Relaxed structures from a DFT study of an adlayer of C2H5 on Mo(110)

They can include metastable forms and reference structures, such as a clean host or a free molecule. Learned potentials proposed many of the starting structures, and made any amorphous part.

A slab (C18H45Mo64), relaxed in rev-vdW-DF2 with the first 32 atoms held:
127
Lattice="10.9074 0 0 -3.6358 10.2836 0 0 0 25" pbc="T T F"
Mo 0 0 6
Mo 2.727 0 6
Mo 5.454 0 6
Mo 8.181 0 6
Mo -0.909 2.571 6
Mo 1.818 2.571 6
Mo 4.545 2.571 6
Mo 7.272 2.571 6
Mo -1.818 5.142 6
Mo 0.909 5.142 6
Mo 3.636 5.142 6
Mo 6.363 5.142 6
Mo -2.727 7.713 6
Mo 0 7.713 6
Mo 2.727 7.713 6
Mo 5.454 7.713 6
Mo 0.909 1.285 8.226
Mo 3.636 1.285 8.226
Mo 6.363 1.285 8.226
Mo 9.089 1.285 8.226
Mo 0 3.856 8.226
Mo 2.727 3.856 8.226
Mo 5.454 3.856 8.226
Mo 8.181 3.856 8.226
Mo -0.909 6.427 8.226
Mo 1.818 6.427 8.226
Mo 4.545 6.427 8.226
Mo 7.272 6.427 8.226
Mo -1.818 8.998 8.226
Mo 0.909 8.998 8.226
Mo 3.636 8.998 8.226
Mo 6.363 8.998 8.226
Mo -0.006 0.03 10.429
Mo -0.904 2.56 10.431
Mo 1.815 2.584 10.437
Mo 7.268 2.558 10.427
Mo 0.931 5.144 10.433
Mo 9.071 5.152 10.45
Mo 1.858 10.257 10.448
Mo 8.201 0.01 10.455
Mo 4.546 2.571 10.477
Mo 3.636 5.173 10.463
Mo 6.359 5.158 10.49
Mo 0.022 7.715 10.494
Mo 2.743 7.729 10.464
Mo 5.479 7.742 10.517
Mo 8.146 7.739 10.461
Mo -0.909 10.281 10.47
Mo 3.728 1.227 12.522
Mo 9.091 1.336 12.577
Mo 5.48 3.807 12.581
Mo 0.015 3.921 12.571
Mo 8.243 3.869 12.581
Mo 4.469 6.224 12.637
Mo -0.973 6.455 12.559
Mo -1.854 9.05 12.607
Mo 3.533 8.963 12.637
Mo 0.869 1.345 12.669
Mo 2.682 3.775 12.717
Mo 1.704 6.343 12.713
Mo 6.364 1.336 12.762
Mo 7.345 6.381 12.79
Mo 6.414 8.946 12.761
Mo 0.801 8.989 12.784
H 2.076 1.065 14.215
C 2.477 2.156 14.35
C 0.283 5.54 14.391
C 2.386 8.129 14.364
C 10.098 0.8 14.495
H 3.566 1.86 14.52
H 4.903 3.83 14.542
H 0.002 4.408 14.466
H 3.231 4.405 14.535
C 4.304 4.797 14.462
H -0.768 5.991 14.488
H 0.301 0.962 14.612
H 7.964 3.729 14.57
H 2.397 7.032 14.603
H -1.783 9.128 14.625
H 4.281 9.324 14.623
H 7.105 1.199 14.7
C 7.704 4.839 14.663
H 7.045 6.79 14.681
C 6.457 7.756 14.681
H 1.387 8.479 14.731
C -0.67 8.885 14.722
H 6.432 9.983 14.675
H 5.418 7.399 14.753
C 6.014 1.49 14.888
H 6.64 4.768 14.896
H 5.452 0.556 15.021
H -0.701 7.824 15.007
C 3.463 8.802 15.215
H 9.444 2.542 15.66
C 1.959 2.56 15.741
H 0.967 3.025 15.669
C 9.516 1.45 15.768
C 0.837 5.764 15.817
H 3.037 9.592 15.846
H 3.547 0.423 15.865
H 1.858 5.381 15.917
C 4.462 5.394 15.88
H 3.998 8.09 15.854
H 8.509 1.075 15.995
C 8.422 5.28 15.956
H 3.778 6.237 16.039
H -2.145 6.327 15.954
C -0.26 9.635 16.006
H 5.479 5.76 16.067
H 0.849 6.832 16.076
C 6.829 8.307 16.076
H -3.082 8.772 16.102
C 5.936 2.269 16.184
H 6.489 3.216 16.166
H 2.632 3.277 16.233
H -1.609 4.652 16.163
H 1.864 1.69 16.413
H 4.886 2.496 16.436
H 6.106 9.067 16.409
H 0.672 9.217 16.424
H 0.226 5.256 16.581
H 10.145 1.239 16.653
H 4.239 4.649 16.664
H 7.751 5.169 16.828
H 6.821 7.51 16.841
H -1.026 9.522 16.797
H 6.33 1.678 17.034

A slab (C18H45Mo64), relaxed in rev-vdW-DF2 with the first 32 atoms held:
127
Lattice="10.9074 0 0 -3.6358 10.2836 0 0 0 25" pbc="T T F"
Mo 0 0 6
Mo 2.727 0 6
Mo 5.454 0 6
Mo 8.181 0 6
Mo -0.909 2.571 6
Mo 1.818 2.571 6
Mo 4.545 2.571 6
Mo 7.272 2.571 6
Mo -1.818 5.142 6
Mo 0.909 5.142 6
Mo 3.636 5.142 6
Mo 6.363 5.142 6
Mo -2.727 7.713 6
Mo 0 7.713 6
Mo 2.727 7.713 6
Mo 5.454 7.713 6
Mo 0.909 1.285 8.226
Mo 3.636 1.285 8.226
Mo 6.363 1.285 8.226
Mo 9.089 1.285 8.226
Mo 0 3.856 8.226
Mo 2.727 3.856 8.226
Mo 5.454 3.856 8.226
Mo 8.181 3.856 8.226
Mo -0.909 6.427 8.226
Mo 1.818 6.427 8.226
Mo 4.545 6.427 8.226
Mo 7.272 6.427 8.226
Mo -1.818 8.998 8.226
Mo 0.909 8.998 8.226
Mo 3.636 8.998 8.226
Mo 6.363 8.998 8.226
Mo 8.198 0.014 10.426
Mo 10.87 0.021 10.429
Mo 7.266 2.588 10.434
Mo -1.788 5.138 10.446
Mo 6.401 5.115 10.442
Mo 5.457 7.709 10.45
Mo 2.723 0.014 10.509
Mo 5.455 0.018 10.484
Mo 1.837 2.541 10.459
Mo 4.543 2.549 10.45
Mo 9.992 2.58 10.466
Mo 3.631 5.144 10.466
Mo 0.908 5.161 10.477
Mo -2.725 7.718 10.462
Mo 0.029 7.718 10.502
Mo 2.703 7.74 10.466
Mo 0.067 3.814 12.523
Mo 4.603 6.397 12.542
Mo -1.903 9.045 12.537
Mo 6.335 1.212 12.58
Mo 9.032 1.308 12.559
Mo 2.834 3.848 12.595
Mo 5.512 3.923 12.585
Mo 7.327 6.478 12.568
Mo 3.581 8.886 12.603
Mo 0.746 8.887 12.74
Mo 0.896 1.267 12.817
Mo 3.658 1.335 12.801
Mo 8.134 3.897 12.796
Mo -0.852 6.318 12.771
Mo 1.963 6.315 12.83
Mo 6.287 8.944 12.787
C -0.97 4.686 14.431
C -0.78 8.218 14.435
C 2.455 8.2 14.398
C 9.87 0.587 14.453
H -0.203 3.817 14.457
H 2.605 3.842 14.543
H 5.626 3.76 14.528
H 7.373 6.706 14.541
H -1.15 7.13 14.509
H -1.813 8.736 14.459
H 6.235 0.784 14.552
H 3.062 1.861 14.641
C 6.772 3.741 14.644
H 8.965 4.085 14.562
C 6.613 7.565 14.631
H 1.453 8.681 14.585
H 6.011 9.762 14.604
H 0.062 0.618 14.678
C 5.114 0.978 14.654
C 2.426 4.963 14.667
H 2.175 7.123 14.65
C 2.07 1.324 14.762
H 6.955 2.677 14.846
H 5.666 7.029 14.846
H 1.156 10.245 14.893
H 2.342 0.319 15.102
H 1.432 4.938 15.123
H 4.427 5.577 15.371
H 8.081 1.202 15.577
C 3.271 8.632 15.64
H 3.542 9.691 15.592
C 9.176 1.24 15.665
H 9.454 2.299 15.747
H 0.885 2.93 15.749
H 4.199 8.056 15.714
C 3.424 5.35 15.767
H 4.601 2.793 15.852
C -0.821 5.234 15.871
H 7.052 5.531 15.94
C -0.337 8.433 15.906
H -3.103 8.978 15.875
C 4.925 1.752 15.974
C 1.47 2.036 15.995
C 6.965 4.443 15.999
H 0.109 5.8 15.997
C 7.021 8.214 15.974
H -1.652 5.903 16.125
H -0.086 9.481 16.119
H 0.545 7.827 16.152
H 3.077 6.22 16.34
H 6.152 8.713 16.432
H 0.801 1.348 16.533
H 7.866 4.058 16.497
H 3.548 4.529 16.496
H 9.451 0.749 16.618
H 4.163 1.252 16.592
H 5.85 1.769 16.576
H -0.814 4.421 16.62
H -1.132 8.143 16.613
H 2.706 8.48 16.58
H 2.249 2.346 16.714
H 6.122 4.226 16.677
H 7.373 7.466 16.708

A slab (C20H50Mo64), relaxed in rev-vdW-DF2 with the first 32 atoms held:
134
Lattice="10.9074 0 0 -3.6358 10.2836 0 0 0 25" pbc="T T F"
Mo 0 0 6
Mo 2.727 0 6
Mo 5.454 0 6
Mo 8.181 0 6
Mo -0.909 2.571 6
Mo 1.818 2.571 6
Mo 4.545 2.571 6
Mo 7.272 2.571 6
Mo -1.818 5.142 6
Mo 0.909 5.142 6
Mo 3.636 5.142 6
Mo 6.363 5.142 6
Mo -2.727 7.713 6
Mo 0 7.713 6
Mo 2.727 7.713 6
Mo 5.454 7.713 6
Mo 0.909 1.285 8.226
Mo 3.636 1.285 8.226
Mo 6.363 1.285 8.226
Mo 9.089 1.285 8.226
Mo 0 3.856 8.226
Mo 2.727 3.856 8.226
Mo 5.454 3.856 8.226
Mo 8.181 3.856 8.226
Mo -0.909 6.427 8.226
Mo 1.818 6.427 8.226
Mo 4.545 6.427 8.226
Mo 7.272 6.427 8.226
Mo -1.818 8.998 8.226
Mo 0.909 8.998 8.226
Mo 3.636 8.998 8.226
Mo 6.363 8.998 8.226
Mo 5.447 0.009 10.448
Mo 10.891 -0.001 10.443
Mo 1.823 2.564 10.42
Mo 9.996 2.574 10.424
Mo 9.081 5.123 10.447
Mo 3.611 5.154 10.45
Mo 0.011 7.695 10.422
Mo 8.164 7.727 10.437
Mo 4.52 2.577 10.506
Mo 7.29 2.551 10.465
Mo 0.94 5.148 10.487
Mo 6.379 5.13 10.46
Mo 2.704 7.729 10.52
Mo 5.459 7.704 10.45
Mo -0.876 10.281 10.482
Mo 4.564 10.26 10.476
Mo 0.895 1.393 12.504
Mo 4.615 6.413 12.526
Mo -0.891 6.49 12.549
Mo 6.423 1.258 12.591
Mo -0.032 3.847 12.634
Mo 5.47 3.835 12.574
Mo -1.829 8.982 12.553
Mo 3.689 8.974 12.632
Mo 9.069 1.268 12.735
Mo 8.222 3.829 12.66
Mo 7.354 6.369 12.722
Mo 6.463 8.99 12.714
Mo 3.565 1.296 12.755
Mo 2.688 3.917 12.78
Mo 1.747 6.455 12.808
Mo 0.911 9.03 12.757
H 1.056 1.966 14.361
C 2.206 2.093 14.431
C 6.468 3.038 14.401
H 4.165 5.348 14.37
H -0.823 7.104 14.378
C 0.326 7.3 14.441
C 4.796 8.123 14.384
C 4.918 0.17 14.498
H 6.033 0.367 14.473
H 4.489 1.232 14.496
H 6.83 1.985 14.516
H 2.769 6.434 14.52
H 4.994 7.026 14.514
H 0.236 8.443 14.478
H -1.828 9.58 14.469
H 2.19 3.233 14.554
C 3.054 5.326 14.579
H 5.85 8.497 14.564
C -2.958 9.442 14.594
H 0.358 0.201 14.683
H 7.408 3.571 14.666
C -0.896 4.188 14.666
H 8.998 3.738 14.763
H -1.097 5.255 14.798
H 6.303 5.616 14.804
H 7.26 7.111 14.793
C 7.333 6.004 14.875
C 9.08 1.071 14.996
H 10.092 1.501 15.032
H 5.602 10.281 15.109
H 4.506 3.046 15.317
C 5.534 3.299 15.584
C 4.057 8.502 15.673
H 3.729 9.544 15.675
H 3.174 7.866 15.792
C 2.413 1.641 15.89
C -0.16 3.717 15.925
H 0.888 4.017 15.908
H 5.538 4.349 15.895
C 0.502 6.984 15.936
H 2.258 0.565 15.979
C -3.067 8.862 16.02
C 1.094 10.01 15.964
H -0.181 2.635 16.07
C 3.016 5.05 16.102
H 0.319 5.928 16.127
H -2.35 8.053 16.2
H 1.77 9.191 16.201
H 0.076 9.668 16.18
H 7.321 1.136 16.331
C 8.349 1.525 16.259
H 3.415 1.86 16.268
C 7.865 5.657 16.252
H 1.5 7.231 16.309
H 6.842 8.473 16.271
H 8.284 2.616 16.365
H 3.211 4.005 16.352
H 7.894 4.572 16.427
H -2.03 6.038 16.444
H 5.819 2.706 16.473
H 1.699 2.126 16.572
H 2.068 5.317 16.567
H 3.793 5.648 16.613
H -0.215 7.555 16.55
H 4.685 8.357 16.573
H 4.96 0.543 16.668
H -0.618 4.153 16.834
H -2.856 9.652 16.762
H 7.21 6.078 17.038
H 8.878 1.156 17.159

A slab (C20H50Mo64), relaxed in rev-vdW-DF2 with the first 32 atoms held:
134
Lattice="10.9074 0 0 -3.6358 10.2836 0 0 0 25" pbc="T T F"
Mo 0 0 6
Mo 2.727 0 6
Mo 5.454 0 6
Mo 8.181 0 6
Mo -0.909 2.571 6
Mo 1.818 2.571 6
Mo 4.545 2.571 6
Mo 7.272 2.571 6
Mo -1.818 5.142 6
Mo 0.909 5.142 6
Mo 3.636 5.142 6
Mo 6.363 5.142 6
Mo -2.727 7.713 6
Mo 0 7.713 6
Mo 2.727 7.713 6
Mo 5.454 7.713 6
Mo 0.909 1.285 8.226
Mo 3.636 1.285 8.226
Mo 6.363 1.285 8.226
Mo 9.089 1.285 8.226
Mo 0 3.856 8.226
Mo 2.727 3.856 8.226
Mo 5.454 3.856 8.226
Mo 8.181 3.856 8.226
Mo -0.909 6.427 8.226
Mo 1.818 6.427 8.226
Mo 4.545 6.427 8.226
Mo 7.272 6.427 8.226
Mo -1.818 8.998 8.226
Mo 0.909 8.998 8.226
Mo 3.636 8.998 8.226
Mo 6.363 8.998 8.226
Mo -1.806 5.111 10.427
Mo 0.929 5.137 10.448
Mo 3.625 5.129 10.412
Mo 6.4 5.141 10.419
Mo -0.002 7.734 10.411
Mo 5.45 7.729 10.416
Mo -3.623 10.268 10.441
Mo 5.479 0.016 10.482
Mo 1.792 2.557 10.464
Mo 4.539 2.57 10.495
Mo 7.275 2.563 10.48
Mo 9.98 2.579 10.454
Mo -2.726 7.745 10.482
Mo 2.707 7.752 10.479
Mo -0.889 10.275 10.516
Mo 4.53 10.274 10.521
Mo 4.626 6.446 12.464
Mo -0.82 6.457 12.491
Mo 3.561 1.311 12.637
Mo 9.107 1.295 12.579
Mo 0.868 1.365 12.579
Mo 5.423 3.845 12.554
Mo 1.867 6.432 12.575
Mo 7.293 6.364 12.56
Mo 8.199 3.939 12.734
Mo 2.676 3.998 12.739
Mo -0.022 3.897 12.753
Mo 0.802 8.938 12.75
Mo 6.293 8.939 12.774
Mo -1.946 8.972 12.787
Mo 3.514 9.013 12.763
Mo 6.359 1.425 12.852
H -0.799 6.718 14.349
H 4.875 6.731 14.313
C 2.31 2.02 14.423
C 8.228 1.996 14.445
H 4.804 3.681 14.444
C -0.455 7.835 14.378
C 4.955 7.891 14.374
H 1.174 2.059 14.459
H 7.228 6.434 14.533
H 2.531 6.58 14.49
H 3.848 8.189 14.456
H 1.134 9.583 14.542
C 2.267 9.785 14.514
H 5.803 0.618 14.589
C 5.296 2.659 14.61
H 2.458 3.125 14.617
H 8.097 3.101 14.639
C 2.536 5.447 14.629
H -1.463 8.336 14.559
H 6.617 9.592 14.615
H 7.198 1.663 14.702
H 4.394 2.044 14.684
C 7.431 5.314 14.678
C -3.152 9.601 14.66
H 0.62 0.401 14.773
H 6.427 4.912 14.862
C -0.176 4.034 15.017
H -0.224 5.135 15.029
H 1.537 5.234 15.003
H -1.224 3.739 15.073
H 10.115 1.622 15.488
H 3.279 0.402 15.586
C 9.046 1.446 15.619
H 4.543 5.389 15.601
H 8.907 0.363 15.686
C 2.723 1.335 15.755
C 3.48 5.216 15.813
H 1.071 7.252 15.831
C 0.112 7.782 15.815
C 5.339 7.91 15.873
C 8.147 5.334 16.037
H -1.815 5.884 16.018
H 6.231 7.303 16.043
C -2.811 9.022 16.05
C 2.674 9.467 15.97
C 5.838 2.716 16.051
H 8.04 7.93 16.095
H 6.77 3.276 16.157
H 3.398 4.179 16.167
H 2.73 8.391 16.171
H 0.262 8.781 16.238
H 3.648 9.904 16.202
H 5.537 8.915 16.251
H -1.796 9.302 16.342
H 1.843 1.089 16.361
H 3.348 1.988 16.379
C 0.447 3.624 16.356
H 8.384 4.329 16.414
H 6.019 1.708 16.451
H 0.42 2.544 16.546
H 1.488 3.938 16.485
H -0.565 7.25 16.503
H 4.544 7.484 16.499
H 8.739 1.889 16.587
H 5.109 3.192 16.728
H 3.2 5.853 16.674
H 1.955 9.889 16.693
H 7.5 5.803 16.803
H 7.432 9.425 16.834
H -0.119 4.091 17.187

A slab (C20H50Mo64), relaxed in rev-vdW-DF2 with the first 32 atoms held:
134
Lattice="10.9074 0 0 -3.6358 10.2836 0 0 0 25" pbc="T T F"
Mo 0 0 6
Mo 2.727 0 6
Mo 5.454 0 6
Mo 8.181 0 6
Mo -0.909 2.571 6
Mo 1.818 2.571 6
Mo 4.545 2.571 6
Mo 7.272 2.571 6
Mo -1.818 5.142 6
Mo 0.909 5.142 6
Mo 3.636 5.142 6
Mo 6.363 5.142 6
Mo -2.727 7.713 6
Mo 0 7.713 6
Mo 2.727 7.713 6
Mo 5.454 7.713 6
Mo 0.909 1.285 8.226
Mo 3.636 1.285 8.226
Mo 6.363 1.285 8.226
Mo 9.089 1.285 8.226
Mo 0 3.856 8.226
Mo 2.727 3.856 8.226
Mo 5.454 3.856 8.226
Mo 8.181 3.856 8.226
Mo -0.909 6.427 8.226
Mo 1.818 6.427 8.226
Mo 4.545 6.427 8.226
Mo 7.272 6.427 8.226
Mo -1.818 8.998 8.226
Mo 0.909 8.998 8.226
Mo 3.636 8.998 8.226
Mo 6.363 8.998 8.226
Mo 5.446 0.009 10.448
Mo 10.891 -0.001 10.443
Mo 1.823 2.564 10.42
Mo 9.995 2.574 10.424
Mo 9.081 5.123 10.447
Mo 3.611 5.154 10.45
Mo 0.011 7.695 10.422
Mo 8.164 7.727 10.437
Mo 4.52 2.577 10.507
Mo 7.29 2.551 10.465
Mo 0.94 5.148 10.487
Mo 6.379 5.13 10.46
Mo 2.704 7.729 10.52
Mo 5.459 7.704 10.45
Mo -0.877 10.281 10.482
Mo 4.564 10.26 10.476
Mo 0.895 1.393 12.503
Mo 4.615 6.411 12.527
Mo -0.891 6.49 12.549
Mo 6.423 1.257 12.593
Mo -0.032 3.848 12.634
Mo 5.469 3.835 12.574
Mo -1.83 8.982 12.554
Mo 3.69 8.974 12.631
Mo 9.069 1.268 12.736
Mo 8.221 3.829 12.66
Mo 7.353 6.369 12.721
Mo 6.462 8.991 12.713
Mo 3.563 1.297 12.755
Mo 2.688 3.917 12.78
Mo 1.747 6.456 12.808
Mo 0.91 9.031 12.757
H 1.053 1.967 14.36
C 2.203 2.094 14.431
C 6.469 3.038 14.402
H 4.167 5.35 14.369
H -0.823 7.104 14.378
C 0.327 7.3 14.441
C 4.797 8.124 14.383
C 4.914 0.173 14.498
H 6.029 0.371 14.474
H 4.485 1.235 14.496
H 6.832 1.986 14.516
H 2.77 6.435 14.52
H 4.994 7.028 14.519
H 0.236 8.444 14.477
H -1.829 9.579 14.47
H 2.188 3.234 14.554
C 3.055 5.328 14.578
H 5.851 8.499 14.564
C -2.959 9.441 14.594
H 0.357 0.201 14.681
H 7.409 3.573 14.665
C -0.896 4.19 14.666
H 8.999 3.739 14.764
H -1.097 5.257 14.797
H 6.306 5.618 14.802
H 7.264 7.113 14.791
C 7.336 6.006 14.874
C 9.081 1.073 14.997
H 10.093 1.501 15.034
H 5.601 10.282 15.109
H 4.509 3.041 15.324
C 5.537 3.3 15.587
C 4.052 8.513 15.666
H 3.71 9.551 15.651
H 3.178 7.867 15.795
C 2.409 1.642 15.89
C -0.16 3.721 15.926
H 0.889 4.019 15.909
H 5.538 4.351 15.894
C 0.504 6.986 15.936
H 2.252 0.566 15.979
C -3.072 8.864 16.021
C 1.09 10.012 15.963
H -0.182 2.638 16.073
C 3.018 5.051 16.101
H 0.321 5.929 16.127
H -2.35 8.06 16.205
H 1.765 9.192 16.201
H 0.072 9.671 16.179
H 7.323 1.137 16.334
C 8.35 1.527 16.261
H 3.411 1.859 16.268
C 7.867 5.659 16.251
H 1.502 7.233 16.308
H 6.839 8.468 16.268
H 8.285 2.618 16.366
H 3.21 4.005 16.351
H 7.897 4.574 16.427
H -2.03 6.043 16.444
H 5.827 2.711 16.476
H 1.695 2.128 16.572
H 2.071 5.32 16.567
H 3.797 5.647 16.612
H -0.213 7.556 16.551
H 4.682 8.394 16.568
H 4.956 0.545 16.668
H -0.617 4.159 16.835
H -2.868 9.657 16.763
H 7.21 6.08 17.037
H 8.88 1.159 17.16

A slab (C20H50Mo64), relaxed in rev-vdW-DF2 with the first 32 atoms held:
134
Lattice="10.9074 0 0 -3.6358 10.2836 0 0 0 25" pbc="T T F"
Mo 0 0 6
Mo 2.727 0 6
Mo 5.454 0 6
Mo 8.181 0 6
Mo -0.909 2.571 6
Mo 1.818 2.571 6
Mo 4.545 2.571 6
Mo 7.272 2.571 6
Mo -1.818 5.142 6
Mo 0.909 5.142 6
Mo 3.636 5.142 6
Mo 6.363 5.142 6
Mo -2.727 7.713 6
Mo 0 7.713 6
Mo 2.727 7.713 6
Mo 5.454 7.713 6
Mo 0.909 1.285 8.226
Mo 3.636 1.285 8.226
Mo 6.363 1.285 8.226
Mo 9.089 1.285 8.226
Mo 0 3.856 8.226
Mo 2.727 3.856 8.226
Mo 5.454 3.856 8.226
Mo 8.181 3.856 8.226
Mo -0.909 6.427 8.226
Mo 1.818 6.427 8.226
Mo 4.545 6.427 8.226
Mo 7.272 6.427 8.226
Mo -1.818 8.998 8.226
Mo 0.909 8.998 8.226
Mo 3.636 8.998 8.226
Mo 6.363 8.998 8.226
Mo 0.011 0.012 10.433
Mo 1.796 2.588 10.448
Mo 4.544 2.564 10.447
Mo -1.814 5.13 10.444
Mo 0.902 5.143 10.428
Mo 3.639 5.132 10.435
Mo 6.387 5.137 10.447
Mo 0.01 7.715 10.435
Mo 5.445 7.722 10.419
Mo 1.838 10.279 10.437
Mo 7.257 2.574 10.455
Mo 9.969 2.59 10.491
Mo -2.738 7.743 10.487
Mo 2.716 7.729 10.498
Mo -0.904 10.266 10.494
Mo 4.547 10.277 10.515
Mo -0.765 6.428 12.501
Mo 4.614 6.45 12.527
Mo 0.834 1.28 12.633
Mo 3.619 1.295 12.576
Mo 6.294 1.328 12.63
Mo 9.036 1.355 12.608
Mo 2.666 3.82 12.574
Mo 7.304 6.434 12.584
Mo 5.444 3.862 12.729
Mo 8.163 3.995 12.735
Mo 1.933 6.325 12.731
Mo 0.8 8.934 12.724
Mo 6.261 8.932 12.726
Mo -1.933 9.042 12.746
Mo 0.001 3.852 12.798
Mo 3.539 9.041 12.757
H 0.175 0.798 14.428
C 2.583 2.149 14.352
C 7.947 2.174 14.385
H -0.651 6.839 14.392
H 4.742 6.843 14.402
C -0.53 7.994 14.406
C 5.026 7.964 14.405
C -3.22 9.953 14.43
H 5.724 0.714 14.473
H 7.83 6.715 14.492
H -1.636 8.292 14.489
H 3.996 8.443 14.543
H 1.196 9.564 14.52
H 6.589 9.626 14.484
C 2.294 9.881 14.498
H 1.531 1.906 14.596
H 6.864 2.016 14.6
H 2.517 3.261 14.563
H 7.975 3.281 14.635
C 7.86 5.587 14.68
H 1.238 6.238 14.718
C 2.356 6.304 14.848
H -0.984 3.805 14.863
H 6.835 5.328 14.938
H 2.573 7.374 14.936
C 0.121 3.822 15.008
H 4.122 3.784 15.031
C 5.181 4.037 14.979
H 5.152 5.138 15.061
H 0.355 4.877 15.18
H 3.389 0.43 15.359
H 8.737 0.413 15.369
H 4.475 1.814 15.384
C 3.43 1.518 15.454
C 8.737 1.5 15.502
H 9.772 1.83 15.495
H -1.21 5.808 15.914
C 5.527 7.998 15.872
C -0.109 8.139 15.892
C -2.814 9.745 15.905
C 8.653 5.497 15.988
H 6.466 7.439 15.969
C 2.654 9.687 15.995
H 2.681 4.544 16.115
H 0.829 7.61 16.083
H -1.848 10.2 16.127
C 2.722 5.635 16.156
H -2.756 8.681 16.164
H 5.692 9.015 16.241
H 0.037 9.18 16.193
H 3.649 10.062 16.232
H 0.477 2.007 16.264
H 5.949 2.434 16.328
C 0.463 3.103 16.314
C 5.824 3.527 16.277
H 2.622 8.635 16.303
H 8.666 4.473 16.388
H 8.323 1.726 16.504
H 3.071 1.792 16.465
H 6.814 3.955 16.466
H 3.742 5.894 16.468
H 4.796 7.532 16.551
H -0.864 7.719 16.572
H -3.547 10.202 16.593
H 1.944 10.233 16.642
H 1.449 3.396 16.693
H 8.171 6.125 16.763
H 2.046 5.954 16.976
H -0.26 3.368 17.11
H 5.195 3.8 17.148

A slab (C22H55Mo64), relaxed in rev-vdW-DF2 with the first 32 atoms held:
141
Lattice="10.9074 0 0 -3.6358 10.2836 0 0 0 25" pbc="T T F"
Mo 0 0 6
Mo 2.727 0 6
Mo 5.454 0 6
Mo 8.181 0 6
Mo -0.909 2.571 6
Mo 1.818 2.571 6
Mo 4.545 2.571 6
Mo 7.272 2.571 6
Mo -1.818 5.142 6
Mo 0.909 5.142 6
Mo 3.636 5.142 6
Mo 6.363 5.142 6
Mo -2.727 7.713 6
Mo 0 7.713 6
Mo 2.727 7.713 6
Mo 5.454 7.713 6
Mo 0.909 1.285 8.226
Mo 3.636 1.285 8.226
Mo 6.363 1.285 8.226
Mo 9.089 1.285 8.226
Mo 0 3.856 8.226
Mo 2.727 3.856 8.226
Mo 5.454 3.856 8.226
Mo 8.181 3.856 8.226
Mo -0.909 6.427 8.226
Mo 1.818 6.427 8.226
Mo 4.545 6.427 8.226
Mo 7.272 6.427 8.226
Mo -1.818 8.998 8.226
Mo 0.909 8.998 8.226
Mo 3.636 8.998 8.226
Mo 6.363 8.998 8.226
Mo 2.7 0.024 10.373
Mo 5.461 0.001 10.388
Mo 8.191 0.012 10.446
Mo 4.574 2.579 10.433
Mo -0.017 7.722 10.426
Mo 5.462 7.691 10.444
Mo -0.882 2.571 10.487
Mo 1.789 2.574 10.496
Mo 7.272 2.599 10.457
Mo 0.897 5.14 10.463
Mo 3.643 5.118 10.481
Mo -1.802 5.153 10.495
Mo 6.363 5.152 10.5
Mo 2.729 7.686 10.456
Mo 8.165 7.703 10.491
Mo 7.267 10.278 10.506
Mo 3.665 1.184 12.47
Mo 0.87 9.026 12.493
Mo 3.553 8.994 12.536
Mo 9.023 1.289 12.599
Mo 8.18 3.824 12.619
Mo 2.751 3.891 12.556
Mo 6.337 1.254 12.701
Mo -0.772 6.347 12.69
Mo 4.566 6.418 12.713
Mo 1.895 6.477 12.706
Mo 7.197 6.48 12.726
Mo -1.853 9.002 12.674
Mo 6.261 9.094 12.734
Mo 1.03 1.266 12.765
Mo 5.434 3.729 12.78
Mo -0.012 3.8 12.802
H 3.595 0.605 14.332
C 1.889 8.393 14.281
C 2.486 0.339 14.43
H 3.012 2.761 14.365
H 8.189 6.748 14.417
H -0.982 7.213 14.416
C -2.035 7.65 14.421
H 4.89 7.58 14.413
H 3.021 8.533 14.42
H -1.031 9.496 14.415
H 9.525 1.26 14.547
H 6.427 3.216 14.524
H 1.785 7.292 14.496
C 5.973 7.266 14.502
C 9.748 0.145 14.614
H 4.611 2.187 14.607
C 4.04 3.13 14.604
H -0.882 4.019 14.583
C 7.067 4.151 14.576
H 6.367 5.004 14.582
C -0.735 5.14 14.595
H 4.193 5.373 14.615
H 6.457 8.285 14.589
H 1.313 1.888 14.666
C 0.675 2.782 14.745
H 2.523 5.111 14.714
C 3.245 5.945 14.676
H 10.84 0.18 14.774
H -1.787 5.363 14.753
H 6.961 0.026 14.913
H 1.437 3.56 14.895
C 6.688 1.085 14.954
H 7.656 1.61 14.955
H 1.014 10.023 15.393
C 1.283 8.987 15.543
H 0.387 8.43 15.829
C 2.291 0.634 15.94
H 1.011 5.065 15.938
C 0.024 5.528 15.862
H 0.179 6.611 15.913
C 6.122 6.71 15.925
C -2.129 8.022 15.913
H 4.657 9.275 15.855
C 7.627 4.043 16.004
C 3.179 6.647 16.044
C 5.49 9.982 15.955
C -0.032 2.61 16.109
C 3.957 3.59 16.073
H 5.485 5.838 16.069
H 3.672 7.627 16.075
H 7.858 8.569 16.144
H 2.415 1.696 16.16
H 8.114 3.077 16.172
H -0.961 3.173 16.214
H 8.365 4.82 16.237
H 7.135 6.391 16.152
H -1.298 8.649 16.23
H 1.298 0.339 16.296
C 6.081 1.346 16.337
H -0.274 1.57 16.329
H 3.017 4.105 16.306
H 5.029 1.069 16.45
H 4.777 4.252 16.378
H 2.152 6.803 16.381
H 1.972 8.954 16.402
H 8.747 0.551 16.536
H 3.03 0.102 16.557
H 6.147 2.391 16.634
H -2.098 7.131 16.559
H 6.251 9.496 16.585
H 4.005 2.728 16.75
H 5.831 7.448 16.687
H 6.837 4.151 16.765
H -0.526 5.25 16.779
H 3.655 6.036 16.823
H 0.632 2.947 16.924
H 6.63 0.77 17.108
